Relaxed structures from a DFT study of Nb on Mo's site beside an adatom of H in free-standing monolayer 2H-MoTe2

They can include metastable forms and reference structures, such as a clean host or a free molecule. Learned potentials proposed many of the starting structures, and made any amorphous part.

A slab (HMo35NbTe72), relaxed in HSE06:
109
Lattice="21.0747 0 0 -10.5374 18.2512 0 0 0 20" pbc="T T F"
Te 8.779 5.068 8.148
Te 12.292 5.068 8.148
Te -3.515 8.113 8.148
Te 3.511 8.113 8.148
Te 7.024 8.11 8.15
Te 10.536 8.11 8.148
Te 14.047 8.109 8.149
Te -5.268 11.15 8.148
Te 5.265 11.15 8.148
Te -1.757 11.153 8.147
Te 1.754 11.153 8.148
Te -0.002 14.194 8.148
Te -1.755 17.235 8.148
Te 1.752 17.235 8.148
Te 3.502 2.021 8.188
Te 7.02 2.028 8.158
Te 10.536 2.027 8.15
Te 14.051 2.028 8.158
Te 17.57 2.021 8.189
Te -0.002 2.065 8.185
Te -1.763 5.076 8.167
Te 1.759 5.076 8.167
Te 5.267 5.065 8.158
Te 15.805 5.065 8.158
Te -0.002 8.111 8.154
Te 8.782 11.153 8.157
Te 12.289 11.153 8.157
Te -7.022 14.186 8.166
Te -3.514 14.194 8.154
Te 3.511 14.194 8.154
Te 7.019 14.186 8.167
Te 10.536 14.204 8.189
Te -8.749 17.216 8.184
Te -5.261 17.236 8.168
Te 5.258 17.236 8.168
Te 8.745 17.217 8.184
Mo 8.781 3.043 9.938
Mo 12.29 3.043 9.938
Mo -3.521 6.098 9.945
Mo 3.518 6.099 9.945
Mo 7.026 6.083 9.938
Mo 10.535 6.082 9.935
Mo 14.045 6.083 9.938
Mo -5.269 9.125 9.936
Mo -1.76 9.128 9.937
Mo 1.756 9.128 9.937
Mo 5.265 9.125 9.936
Mo 8.78 9.121 9.937
Mo 12.291 9.121 9.937
Mo -7.017 12.152 9.944
Mo -3.511 12.163 9.937
Mo -0.002 12.166 9.935
Mo 3.508 12.163 9.937
Mo 7.014 12.151 9.944
Mo -1.754 15.208 9.937
Mo 1.751 15.208 9.937
Mo -3.497 18.249 9.945
Mo -0.002 18.247 9.936
Mo 3.493 18.249 9.945
Mo 5.271 3.042 9.954
Mo 15.8 3.042 9.954
Mo -1.77 3.074 9.976
Mo 1.767 3.073 9.976
Mo -0.002 6.095 9.951
Mo 10.535 12.16 9.953
Mo -8.76 15.181 9.976
Mo -5.26 15.201 9.95
Mo 5.256 15.202 9.951
Mo 8.757 15.181 9.976
Mo -6.993 18.244 9.976
Mo 6.989 18.244 9.977
Nb 10.535 18.249 10.027
Te 7.035 2.029 11.731
Te 10.535 2.027 11.723
Te 14.036 2.029 11.732
Te -1.774 5.114 11.747
Te 1.771 5.113 11.746
Te 5.275 5.078 11.731
Te 8.782 5.07 11.725
Te 12.289 5.07 11.724
Te 15.796 5.078 11.731
Te -3.517 8.123 11.729
Te -0.002 8.126 11.729
Te 3.514 8.123 11.73
Te 7.023 8.11 11.723
Te 10.536 8.107 11.724
Te 14.048 8.11 11.723
Te -5.261 11.143 11.729
Te 5.257 11.143 11.729
Te 8.775 11.14 11.731
Te 12.296 11.14 11.731
Te -1.755 11.154 11.725
Te 1.752 11.154 11.724
Te -6.996 14.157 11.746
Te -3.501 14.186 11.729
Te -0.002 14.191 11.724
Te 3.497 14.186 11.73
Te 6.993 14.157 11.746
Te -5.224 17.227 11.746
Te -1.745 17.232 11.73
Te 1.742 17.232 11.73
Te 5.22 17.228 11.747
Te 3.527 2.036 11.752
Te 17.544 2.036 11.752
Te -0.001 2.186 11.797
Te 10.536 14.174 11.751
Te -8.646 17.156 11.796
Te 8.641 17.155 11.798
H 21.064 0 11.853

A slab (HMo35NbTe72, charge -2), relaxed in HSE06:
109
Lattice="21.0747 0 0 -10.5374 18.2512 0 0 0 20" pbc="T T F"
Te 7.005 2.03 8.133
Te 10.511 2.02 8.148
Te 13.998 2.063 8.133
Te 5.251 5.077 8.147
Te 8.766 5.081 8.126
Te 12.288 5.101 8.146
Te 15.799 5.104 8.112
Te 3.509 8.123 8.149
Te 7.012 8.13 8.146
Te 10.528 8.132 8.134
Te 14.058 8.131 8.121
Te -5.24 11.146 8.128
Te -1.735 11.145 8.137
Te 12.316 11.151 8.13
Te -6.985 14.173 8.131
Te -3.49 14.179 8.127
Te -8.704 17.199 8.138
Te -5.241 17.221 8.127
Te -1.766 17.223 8.117
Te 1.718 17.228 8.104
Te -0.018 2.046 8.168
Te 3.489 2.023 8.165
Te -1.773 5.025 8.181
Te 1.739 5.07 8.172
Te -3.498 8.093 8.164
Te 0.004 8.102 8.155
Te 1.772 11.163 8.154
Te 5.272 11.187 8.176
Te 8.776 11.176 8.154
Te 0.026 14.198 8.165
Te 3.546 14.235 8.174
Te 7.036 14.233 8.207
Te 10.576 14.179 8.177
Te 8.836 17.172 8.177
Te 17.494 1.933 8.365
Te 5.289 17.34 8.353
Mo 5.259 3.045 9.927
Mo 8.751 3.056 9.912
Mo 12.258 3.067 9.919
Mo 3.506 6.103 9.939
Mo 7.018 6.093 9.922
Mo 10.512 6.107 9.913
Mo 14.072 6.134 9.92
Mo 17.541 6.064 9.949
Mo -5.267 9.135 9.921
Mo -1.74 9.133 9.935
Mo 1.759 9.132 9.94
Mo 5.259 9.138 9.939
Mo 8.775 9.142 9.926
Mo 12.307 9.131 9.914
Mo 10.573 12.133 9.934
Mo -6.988 12.15 9.919
Mo -3.489 12.158 9.921
Mo 0.007 12.156 9.934
Mo -8.702 15.162 9.943
Mo -5.233 15.189 9.919
Mo -1.761 15.21 9.92
Mo 1.773 15.243 9.948
Mo -6.954 18.229 9.933
Mo -3.498 18.24 9.913
Mo -0.031 18.205 9.918
Mo 13.828 0.087 9.955
Mo -1.742 3.057 10.005
Mo 1.752 3.053 9.962
Mo 15.632 3.179 9.959
Mo -0.019 6.093 9.954
Mo 3.5 12.193 9.954
Mo 7.037 12.185 9.963
Mo 5.257 15.194 10.005
Mo 8.849 15.155 9.996
Nb -10.453 18.224 9.992
Mo 7.244 18.092 10.148
Te 3.521 2.016 11.715
Te 7.018 2.026 11.7
Te 10.502 2.025 11.683
Te 17.441 2.084 11.694
Te 1.754 5.085 11.73
Te 5.266 5.074 11.71
Te 8.773 5.077 11.703
Te 12.278 5.106 11.687
Te -3.511 8.115 11.706
Te 0.001 8.12 11.73
Te 3.511 8.122 11.728
Te 7.023 8.118 11.71
Te 10.538 8.123 11.699
Te 14.051 8.136 11.712
Te -5.242 11.147 11.711
Te 12.332 11.134 11.711
Te -1.747 11.153 11.722
Te 1.755 11.157 11.73
Te 5.266 11.166 11.727
Te 8.798 11.15 11.726
Te 10.632 14.122 11.736
Te -6.961 14.159 11.721
Te -3.491 14.18 11.711
Te 0.001 14.199 11.703
Te -5.218 17.217 11.714
Te -1.772 17.227 11.715
Te 5.124 17.314 11.698
Te 0.021 2.057 11.807
Te 13.956 2.085 11.755
Te -1.772 5.081 11.76
Te 15.769 5.139 11.773
Te 3.496 14.207 11.767
Te 7.044 14.195 11.771
Te -8.631 17.179 11.769
Te 1.672 17.238 11.775
H 7.328 18.013 11.835
Te 9.064 17.047 11.896

A slab (HMo35NbTe72, charge -2), relaxed in HSE06:
109
Lattice="21.0747 0 0 -10.5374 18.2512 0 0 0 20" pbc="T T F"
Te 3.5 2.02 7.627
Te 7.02 2.021 7.618
Te 10.539 2.023 7.613
Te 14.058 2.022 7.617
Te 17.578 2.021 7.627
Te 0.002 2.066 7.594
Te -1.753 5.081 7.615
Te 1.757 5.08 7.616
Te 5.262 5.068 7.611
Te 8.778 5.068 7.605
Te 12.3 5.069 7.606
Te 15.816 5.068 7.611
Te -3.504 8.118 7.613
Te 0.001 8.118 7.616
Te 3.507 8.117 7.611
Te 7.012 8.108 7.602
Te 10.54 8.117 7.596
Te 14.066 8.109 7.601
Te 8.751 11.145 7.571
Te 12.326 11.148 7.576
Te -5.258 11.158 7.614
Te -1.752 11.156 7.622
Te 1.754 11.155 7.621
Te 5.26 11.157 7.611
Te -7.033 14.197 7.65
Te -3.517 14.192 7.631
Te 0.001 14.191 7.623
Te 3.519 14.191 7.628
Te 7.039 14.196 7.65
Te 10.539 14.213 7.637
Te -8.752 17.198 7.626
Te -5.26 17.226 7.617
Te -1.753 17.229 7.619
Te 1.757 17.229 7.619
Te 5.264 17.226 7.615
Te 8.756 17.199 7.625
Mo 10.533 12.126 9.3
Nb 0.001 0.015 9.431
Mo 5.266 3.046 9.399
Mo 8.783 3.042 9.394
Mo 12.296 3.041 9.394
Mo 15.811 3.046 9.399
Mo -1.753 3.072 9.406
Mo 1.757 3.071 9.407
Mo -3.51 6.096 9.399
Mo 0.001 6.099 9.403
Mo 3.514 6.096 9.399
Mo 7.022 6.083 9.391
Mo 10.538 6.084 9.382
Mo 14.057 6.085 9.391
Mo -5.259 9.127 9.396
Mo -1.751 9.13 9.405
Mo 1.755 9.128 9.404
Mo 5.261 9.126 9.394
Mo 8.771 9.127 9.372
Mo 12.309 9.125 9.373
Mo 7.011 12.147 9.4
Mo -7.006 12.153 9.404
Mo -3.505 12.159 9.411
Mo 0.001 12.165 9.41
Mo 3.508 12.159 9.409
Mo -5.258 15.213 9.419
Mo -1.75 15.204 9.409
Mo 1.754 15.203 9.408
Mo 5.26 15.212 9.417
Mo -6.989 18.247 9.405
Mo -3.503 18.242 9.404
Mo 0.002 18.247 9.402
Mo 3.507 18.243 9.403
Mo 6.993 18.246 9.404
Mo 8.803 15.192 9.464
Mo 12.278 15.189 9.464
Te 3.506 2.028 11.182
Te 7.025 2.03 11.179
Te 10.539 2.031 11.18
Te 14.054 2.03 11.18
Te 17.572 2.027 11.181
Te 0.001 2.088 11.234
Te -1.758 5.087 11.19
Te 1.761 5.087 11.19
Te 5.27 5.073 11.181
Te 8.785 5.076 11.173
Te 12.294 5.076 11.172
Te 15.808 5.073 11.181
Te -3.512 8.116 11.187
Te 0.002 8.117 11.193
Te 3.516 8.116 11.187
Te 7.032 8.119 11.171
Te 10.539 8.125 11.153
Te 14.046 8.119 11.173
Te -5.267 11.144 11.194
Te -1.752 11.15 11.198
Te 1.756 11.15 11.196
Te 5.27 11.143 11.191
Te 8.812 11.168 11.156
Te 12.262 11.17 11.152
Te -7.01 14.172 11.204
Te -3.506 14.19 11.197
Te 0.002 14.192 11.196
Te 3.51 14.189 11.196
Te 7.013 14.169 11.199
Te -8.74 17.231 11.243
Te -5.256 17.24 11.204
Te -1.751 17.235 11.192
Te 1.756 17.235 11.19
Te 5.259 17.239 11.202
Te 8.744 17.23 11.246
Te 10.539 14.29 11.366
H 10.542 15.797 12.429

A slab (HMo35NbTe72, charge +2), relaxed in rev-vdW-DF2:
109
Lattice="21.2289 0 0 -10.6145 18.3848 0 0 0 20" pbc="T T F"
Te 7.078 2.046 8.131
Te 10.62 2.046 8.141
Te -0.002 2.085 8.15
Te -1.772 5.121 8.148
Te 1.774 5.124 8.131
Te 5.308 5.108 8.134
Te 8.844 5.107 8.137
Te 12.384 5.104 8.145
Te -3.54 8.172 8.139
Te 0.003 8.174 8.138
Te 3.541 8.174 8.134
Te 7.078 8.173 8.131
Te 10.613 8.17 8.133
Te 14.15 8.168 8.133
Te -5.303 11.23 8.128
Te -1.767 11.236 8.132
Te 1.771 11.238 8.131
Te 5.309 11.235 8.146
Te 8.838 11.235 8.142
Te 12.381 11.236 8.139
Te -7.07 14.292 8.141
Te -3.533 14.299 8.134
Te 0.007 14.299 8.14
Te -8.812 17.346 8.134
Te -5.29 17.36 8.122
Te -1.766 17.365 8.137
Te 3.528 2.042 8.157
Te 14.154 2.04 8.166
Te 17.698 2.027 8.24
Te 15.923 5.1 8.158
Te 3.536 14.296 8.153
Te 7.071 14.299 8.175
Te 10.609 14.306 8.168
Te 1.768 17.366 8.155
Te 5.306 17.365 8.233
Te 8.801 17.352 8.192
Mo 7.074 0.005 9.947
Mo 5.315 3.065 9.95
Mo 8.847 3.06 9.95
Mo 3.54 6.132 9.95
Mo 7.073 6.136 9.947
Mo 10.612 6.13 9.95
Mo -1.768 9.197 9.949
Mo 1.773 9.202 9.948
Mo 12.383 9.191 9.948
Mo 15.917 9.193 9.949
Mo -7.063 12.245 9.949
Mo -3.538 12.254 9.946
Mo 0.002 12.253 9.949
Mo -5.299 15.328 9.949
Mo -1.763 15.318 9.949
Nb 0.016 0 9.999
Mo 10.606 0.005 9.957
Mo 14.116 0.01 9.997
Mo -1.75 3.118 9.995
Mo 1.776 3.114 9.968
Mo 12.38 3.066 9.968
Mo 15.895 3.077 9.997
Mo -3.537 6.142 9.965
Mo 0.007 6.134 9.957
Mo 14.151 6.136 9.958
Mo 5.31 9.187 9.951
Mo 8.846 9.189 9.951
Mo 3.531 12.248 9.959
Mo 7.075 12.248 9.971
Mo 10.608 12.244 9.959
Mo -8.825 15.304 9.967
Mo 1.765 15.319 9.966
Mo 5.287 15.285 9.998
Mo 8.838 15.298 10.002
Mo -7.029 18.364 9.958
Mo 7.071 18.365 10.095
Te 3.545 2.043 11.757
Te 7.078 2.045 11.765
Te 10.603 2.047 11.774
Te 0.027 2.105 11.827
Te 14.124 2.057 11.81
Te 17.699 2.179 11.81
Te 1.783 5.138 11.784
Te 5.311 5.109 11.762
Te 8.841 5.109 11.76
Te 12.375 5.118 11.77
Te 15.909 5.145 11.788
Te -1.759 5.164 11.796
Te -3.54 8.191 11.769
Te 0.005 8.185 11.763
Te 3.54 8.174 11.763
Te 7.078 8.169 11.766
Te 10.615 8.17 11.764
Te 14.148 8.18 11.767
Te -5.3 11.232 11.766
Te -1.77 11.237 11.763
Te 1.761 11.229 11.771
Te 5.3 11.219 11.772
Te 8.847 11.219 11.776
Te 12.391 11.227 11.763
Te -7.052 14.282 11.768
Te -3.533 14.295 11.761
Te -0.01 14.29 11.77
Te 3.502 14.261 11.795
Te 7.068 14.264 11.808
Te 10.645 14.267 11.784
Te -8.762 17.335 11.813
Te 5.163 17.288 11.822
Te -5.277 17.357 11.779
Te -1.778 17.362 11.763
Te 1.719 17.356 11.791
H 7.108 18.308 11.842
Te 8.959 17.265 11.878

A slab (HMo35NbTe72, charge +1, net moment 1 μB), relaxed in rev-vdW-DF2:
109
Lattice="21.2289 0 0 -10.6145 18.3848 0 0 0 20" pbc="T T F"
Te 7.07 2.044 8.138
Te 10.612 2.042 8.127
Te 14.151 2.042 8.133
Te -1.776 5.112 8.142
Te 1.772 5.114 8.142
Te 5.306 5.101 8.138
Te 8.842 5.105 8.128
Te 12.379 5.106 8.124
Te 15.918 5.101 8.132
Te -3.542 8.173 8.119
Te 0 8.17 8.13
Te 3.538 8.171 8.127
Te 7.075 8.169 8.128
Te 10.611 8.168 8.125
Te 14.147 8.168 8.122
Te -5.308 11.231 8.12
Te -1.771 11.234 8.122
Te 1.768 11.235 8.124
Te 5.305 11.231 8.128
Te 8.845 11.234 8.136
Te 12.376 11.236 8.134
Te -7.075 14.29 8.144
Te -3.54 14.299 8.131
Te 0 14.298 8.124
Te 3.536 14.297 8.132
Te 7.071 14.291 8.148
Te -5.299 17.362 8.143
Te -1.769 17.362 8.126
Te 1.764 17.362 8.127
Te 5.298 17.362 8.147
Te 3.525 2.035 8.17
Te 17.697 2.036 8.164
Te -0.001 2.073 8.172
Te 10.612 14.307 8.167
Te -8.819 17.346 8.174
Te 8.817 17.346 8.172
Mo 7.088 -0.001 9.948
Mo 10.611 -0.002 9.939
Mo 14.135 0 9.947
Mo 8.847 3.063 9.942
Mo 12.379 3.066 9.939
Mo 3.543 6.139 9.948
Mo 7.076 6.129 9.942
Mo 10.611 6.126 9.937
Mo 14.147 6.128 9.936
Mo 17.679 6.144 9.941
Mo -1.774 9.193 9.935
Mo 1.769 9.197 9.938
Mo 5.304 9.19 9.94
Mo 8.845 9.187 9.941
Mo 12.381 9.188 9.938
Mo 15.918 9.19 9.933
Mo 7.067 12.241 9.949
Mo 14.161 12.238 9.944
Mo -3.539 12.252 9.936
Mo -0.003 12.255 9.935
Mo 3.535 12.252 9.941
Mo -1.765 15.318 9.939
Mo 1.764 15.32 9.94
Mo -1.786 3.095 9.978
Mo 1.778 3.102 9.981
Mo 5.307 3.064 9.959
Mo 15.913 3.063 9.954
Mo -0.002 6.136 9.951
Mo 10.609 12.249 9.957
Mo -8.826 15.29 9.981
Mo -5.301 15.315 9.953
Mo 5.293 15.312 9.955
Mo 8.825 15.293 9.982
Mo -7.038 18.373 9.982
Mo 7.043 18.381 9.98
Nb 10.612 18.383 10.046
Te 14.15 8.169 11.747
Te -1.77 11.234 11.747
Te 3.549 2.05 11.782
Te 7.086 2.044 11.76
Te 10.614 2.042 11.752
Te 14.137 2.045 11.758
Te 17.67 2.054 11.78
Te -0.004 2.211 11.827
Te 5.313 5.115 11.76
Te 8.846 5.107 11.752
Te 12.379 5.109 11.75
Te 15.911 5.116 11.754
Te -1.791 5.154 11.77
Te 1.782 5.155 11.777
Te -3.545 8.183 11.751
Te -0.003 8.186 11.753
Te 3.538 8.182 11.756
Te 7.075 8.17 11.753
Te 10.614 8.165 11.751
Te -5.299 11.222 11.752
Te 1.763 11.236 11.751
Te 5.296 11.224 11.757
Te 8.839 11.22 11.761
Te 12.386 11.221 11.756
Te -7.046 14.256 11.773
Te -3.526 14.288 11.754
Te -0.002 14.293 11.751
Te 3.521 14.289 11.759
Te 7.043 14.261 11.775
Te 10.614 14.276 11.783
Te -8.701 17.276 11.829
Te 8.7 17.28 11.829
Te -5.258 17.351 11.778
Te -1.759 17.358 11.756
Te 1.754 17.36 11.756
Te 5.257 17.355 11.774
H 0.009 0.001 11.881

A slab (HMo35NbTe72), relaxed in rev-vdW-DF2:
109
Lattice="21.2289 0 0 -10.6145 18.3848 0 0 0 20" pbc="T T F"
Te 7.072 2.044 8.133
Te 10.614 2.044 8.124
Te 14.156 2.044 8.134
Te -1.774 5.112 8.144
Te 1.773 5.112 8.145
Te 5.306 5.103 8.133
Te 8.845 5.107 8.123
Te 12.383 5.107 8.123
Te 15.922 5.102 8.134
Te -3.539 8.173 8.122
Te 0 8.17 8.129
Te 3.539 8.173 8.122
Te 7.077 8.17 8.124
Te 10.614 8.171 8.123
Te 14.151 8.17 8.124
Te -5.306 11.233 8.123
Te -1.769 11.235 8.121
Te 1.769 11.235 8.121
Te 5.306 11.233 8.123
Te 8.849 11.238 8.134
Te 12.38 11.238 8.134
Te -7.074 14.293 8.145
Te -3.539 14.299 8.129
Te 0 14.299 8.121
Te 3.539 14.299 8.129
Te 7.074 14.293 8.145
Te -5.301 17.364 8.145
Te -1.767 17.363 8.122
Te 1.767 17.363 8.122
Te 5.301 17.364 8.145
Te 3.528 2.037 8.166
Te 17.701 2.036 8.167
Te -0.001 2.072 8.17
Te 10.614 14.311 8.168
Te -8.82 17.348 8.17
Te 8.819 17.348 8.17
Mo 7.093 -0.001 9.943
Mo 14.135 -0.001 9.943
Mo 8.847 3.066 9.935
Mo 12.381 3.066 9.935
Mo -3.546 6.143 9.943
Mo 0 6.14 9.95
Mo 3.546 6.143 9.943
Mo 7.079 6.129 9.935
Mo 10.614 6.128 9.933
Mo 14.149 6.129 9.935
Mo -5.306 9.193 9.933
Mo -1.771 9.196 9.934
Mo 1.77 9.196 9.934
Mo 5.305 9.193 9.933
Mo 8.846 9.189 9.936
Mo 12.382 9.189 9.936
Mo -7.067 12.242 9.943
Mo 7.067 12.242 9.943
Mo -3.536 12.253 9.934
Mo 0 12.256 9.931
Mo 3.536 12.253 9.934
Mo -1.765 15.32 9.934
Mo 1.765 15.32 9.934
Mo 0 18.383 9.933
Nb -0.001 -0.002 10.042
Mo -1.78 3.095 9.978
Mo 1.779 3.095 9.978
Mo 5.311 3.066 9.953
Mo 15.918 3.066 9.954
Mo 10.614 12.252 9.954
Mo -8.824 15.295 9.979
Mo -5.297 15.314 9.95
Mo 5.297 15.314 9.951
Mo 8.824 15.296 9.979
Mo -7.044 18.379 9.978
Mo 7.044 18.378 9.979
Te 10.614 2.043 11.743
Te 8.848 5.108 11.745
Te 12.38 5.108 11.745
Te -3.541 8.184 11.75
Te 3.541 8.184 11.749
Te 7.076 8.171 11.744
Te 10.614 8.167 11.745
Te 14.152 8.171 11.744
Te -5.297 11.225 11.75
Te -1.766 11.237 11.744
Te 1.766 11.237 11.744
Te 5.297 11.225 11.75
Te 0 14.295 11.744
Te -1.756 17.359 11.749
Te 1.755 17.359 11.749
Te 7.089 2.045 11.752
Te 14.14 2.045 11.753
Te 3.554 2.052 11.776
Te 17.674 2.053 11.777
Te 0 2.204 11.824
Te 5.315 5.116 11.752
Te 15.913 5.116 11.753
Te -1.786 5.153 11.769
Te 1.786 5.152 11.768
Te 0 8.188 11.75
Te 8.841 11.222 11.753
Te 12.388 11.223 11.753
Te -7.045 14.261 11.769
Te -3.524 14.291 11.75
Te 3.523 14.29 11.75
Te 7.044 14.26 11.769
Te 10.615 14.28 11.777
Te -8.703 17.281 11.825
Te 8.698 17.279 11.828
Te -5.259 17.355 11.769
Te 5.257 17.355 11.769
H 10.602 18.363 11.879

A slab (HMo35NbTe72, charge -1, net moment 1 μB), relaxed in rev-vdW-DF2:
109
Lattice="21.2289 0 0 -10.6145 18.3848 0 0 0 20" pbc="T T F"
Te 7.076 2.041 8.137
Te -0.001 2.08 8.147
Te 1.772 5.115 8.149
Te 5.306 5.106 8.139
Te 8.846 5.105 8.135
Te -3.533 8.173 8.143
Te 0.005 8.177 8.137
Te 3.542 8.174 8.134
Te 7.077 8.171 8.139
Te 10.615 8.171 8.138
Te 14.157 8.172 8.139
Te -5.299 11.233 8.133
Te -1.763 11.235 8.132
Te 1.772 11.236 8.138
Te 12.388 11.236 8.14
Te -7.063 14.29 8.14
Te -3.529 14.295 8.133
Te 0.005 14.297 8.143
Te -8.812 17.341 8.138
Te -5.293 17.357 8.136
Te -1.763 17.359 8.134
Te 3.527 2.037 8.16
Te 10.619 2.041 8.151
Te 14.158 2.042 8.17
Te -1.768 5.119 8.158
Te 12.388 5.103 8.152
Te 15.928 5.106 8.159
Te 5.31 11.236 8.152
Te 8.844 11.239 8.153
Te 3.541 14.298 8.163
Te 7.073 14.295 8.176
Te 10.616 14.308 8.18
Te 8.807 17.347 8.222
Te 1.77 17.359 8.159
Te 17.702 2.017 8.274
Te 5.316 17.37 8.261
Mo 5.313 3.065 9.947
Mo 8.842 3.066 9.947
Mo 3.544 6.142 9.948
Mo 7.079 6.126 9.945
Mo 10.61 6.129 9.947
Mo -5.301 9.198 9.946
Mo -1.764 9.201 9.947
Mo 1.776 9.195 9.945
Mo 5.306 9.188 9.949
Mo 8.846 9.188 9.949
Mo 12.387 9.191 9.945
Mo -7.06 12.249 9.947
Mo -3.528 12.253 9.943
Mo 0 12.253 9.947
Mo -5.29 15.311 9.946
Mo -1.765 15.317 9.946
Mo -3.526 18.379 9.943
Nb 0.043 0.014 10.004
Mo 14.092 0.02 10
Mo -1.723 3.125 10.001
Mo 1.772 3.09 9.969
Mo 12.384 3.063 9.966
Mo 15.878 3.102 10
Mo -3.538 6.147 9.966
Mo 14.157 6.14 9.956
Mo 0.007 6.152 9.957
Mo 3.53 12.246 9.958
Mo 7.072 12.248 9.972
Mo 10.625 12.241 9.959
Mo -8.804 15.299 9.968
Mo 1.759 15.311 9.966
Mo 5.296 15.265 10.004
Mo 8.833 15.268 10.009
Mo -7.04 18.366 9.957
Mo -0.009 18.375 9.955
Mo 7.085 18.355 10.128
Te 3.547 2.039 11.753
Te 7.076 2.039 11.753
Te 10.6 2.042 11.759
Te 0.032 2.101 11.837
Te 14.125 2.061 11.808
Te 17.7 2.188 11.8
Te 1.783 5.132 11.765
Te 5.31 5.107 11.753
Te 8.843 5.106 11.755
Te 12.377 5.118 11.759
Te -1.753 5.168 11.79
Te 15.912 5.156 11.788
Te -3.534 8.194 11.762
Te 0.008 8.19 11.76
Te 3.541 8.174 11.759
Te 7.077 8.165 11.755
Te 10.617 8.17 11.754
Te 14.154 8.184 11.757
Te -5.295 11.235 11.756
Te -1.767 11.237 11.757
Te 1.761 11.226 11.761
Te 5.3 11.218 11.766
Te 8.853 11.22 11.766
Te 12.4 11.225 11.759
Te -7.042 14.279 11.767
Te -3.529 14.292 11.755
Te -0.014 14.287 11.762
Te 3.502 14.26 11.789
Te 7.07 14.256 11.815
Te 10.657 14.264 11.777
Te -8.756 17.329 11.813
Te 1.717 17.348 11.788
Te 5.16 17.286 11.815
Te -5.278 17.353 11.76
Te -1.776 17.356 11.76
H 7.126 18.323 11.842
Te 8.978 17.254 11.868

A slab (HMo35NbTe72, charge -2), relaxed in rev-vdW-DF2:
109
Lattice="21.2289 0 0 -10.6145 18.3848 0 0 0 20" pbc="T T F"
Te 8.829 11.231 7.55
Te 3.522 2.036 7.593
Te 7.067 2.035 7.585
Te 10.615 2.036 7.58
Te 14.162 2.035 7.584
Te 17.708 2.036 7.593
Te 0 2.075 7.565
Te -1.767 5.117 7.583
Te 1.767 5.117 7.584
Te 5.298 5.105 7.58
Te 8.84 5.104 7.573
Te 12.389 5.104 7.574
Te 15.931 5.105 7.579
Te -3.532 8.177 7.579
Te 0 8.178 7.583
Te 3.532 8.177 7.579
Te 7.065 8.169 7.571
Te 10.615 8.174 7.566
Te 14.164 8.169 7.571
Te -5.301 11.241 7.582
Te -1.766 11.236 7.586
Te 1.766 11.236 7.586
Te 5.301 11.241 7.582
Te 12.4 11.232 7.551
Te -7.087 14.299 7.612
Te -3.544 14.293 7.594
Te 0 14.294 7.589
Te 3.545 14.293 7.593
Te 7.088 14.299 7.612
Te 10.615 14.318 7.603
Te -8.822 17.328 7.592
Te 8.822 17.328 7.591
Te -5.303 17.352 7.584
Te -1.769 17.353 7.584
Te 1.769 17.354 7.584
Te 5.304 17.352 7.583
Mo 10.614 12.23 9.314
Nb 0 0.011 9.424
Mo -1.765 3.092 9.398
Mo 1.766 3.092 9.398
Mo 5.301 3.066 9.389
Mo 8.844 3.062 9.384
Mo 12.385 3.062 9.384
Mo 15.928 3.067 9.389
Mo -3.536 6.141 9.389
Mo 0 6.145 9.393
Mo 3.537 6.141 9.389
Mo 7.072 6.128 9.382
Mo 10.614 6.126 9.374
Mo 14.157 6.128 9.382
Mo -5.3 9.194 9.386
Mo -1.766 9.197 9.394
Mo 1.766 9.197 9.394
Mo 5.3 9.194 9.386
Mo 8.836 9.193 9.368
Mo 12.393 9.193 9.368
Mo -3.529 12.247 9.398
Mo 3.53 12.248 9.398
Mo 7.072 12.237 9.392
Mo 14.158 12.238 9.393
Mo 0 12.252 9.398
Mo -5.299 15.321 9.406
Mo -1.766 15.314 9.397
Mo 1.767 15.314 9.397
Mo 5.299 15.321 9.406
Mo 8.865 15.305 9.45
Mo -7.049 18.379 9.392
Mo -3.532 18.374 9.392
Mo 0 18.377 9.39
Mo 3.532 18.374 9.392
Mo 7.049 18.379 9.392
Mo 12.365 15.304 9.45
Te 3.528 2.041 11.196
Te 7.073 2.042 11.192
Te 10.615 2.044 11.192
Te 14.157 2.042 11.192
Te 17.701 2.041 11.196
Te 0 2.097 11.247
Te -1.772 5.124 11.203
Te 1.772 5.124 11.203
Te 5.306 5.109 11.194
Te 8.847 5.109 11.187
Te 12.383 5.11 11.187
Te 15.924 5.109 11.194
Te -3.54 8.176 11.199
Te 0 8.178 11.205
Te 3.54 8.176 11.2
Te 7.081 8.177 11.187
Te 10.615 8.178 11.171
Te 14.148 8.177 11.187
Te -5.309 11.228 11.203
Te -1.766 11.231 11.21
Te 1.766 11.231 11.21
Te 5.309 11.228 11.202
Te 8.872 11.246 11.177
Te 12.357 11.247 11.176
Te -7.065 14.277 11.215
Te -3.535 14.292 11.208
Te 0 14.295 11.206
Te 3.535 14.292 11.208
Te 7.066 14.277 11.214
Te -5.301 17.364 11.212
Te -1.767 17.36 11.203
Te 1.768 17.36 11.202
Te 5.301 17.364 11.212
Te 10.614 14.376 11.349
Te -8.813 17.354 11.263
Te 8.813 17.354 11.263
H 10.613 15.958 12.45
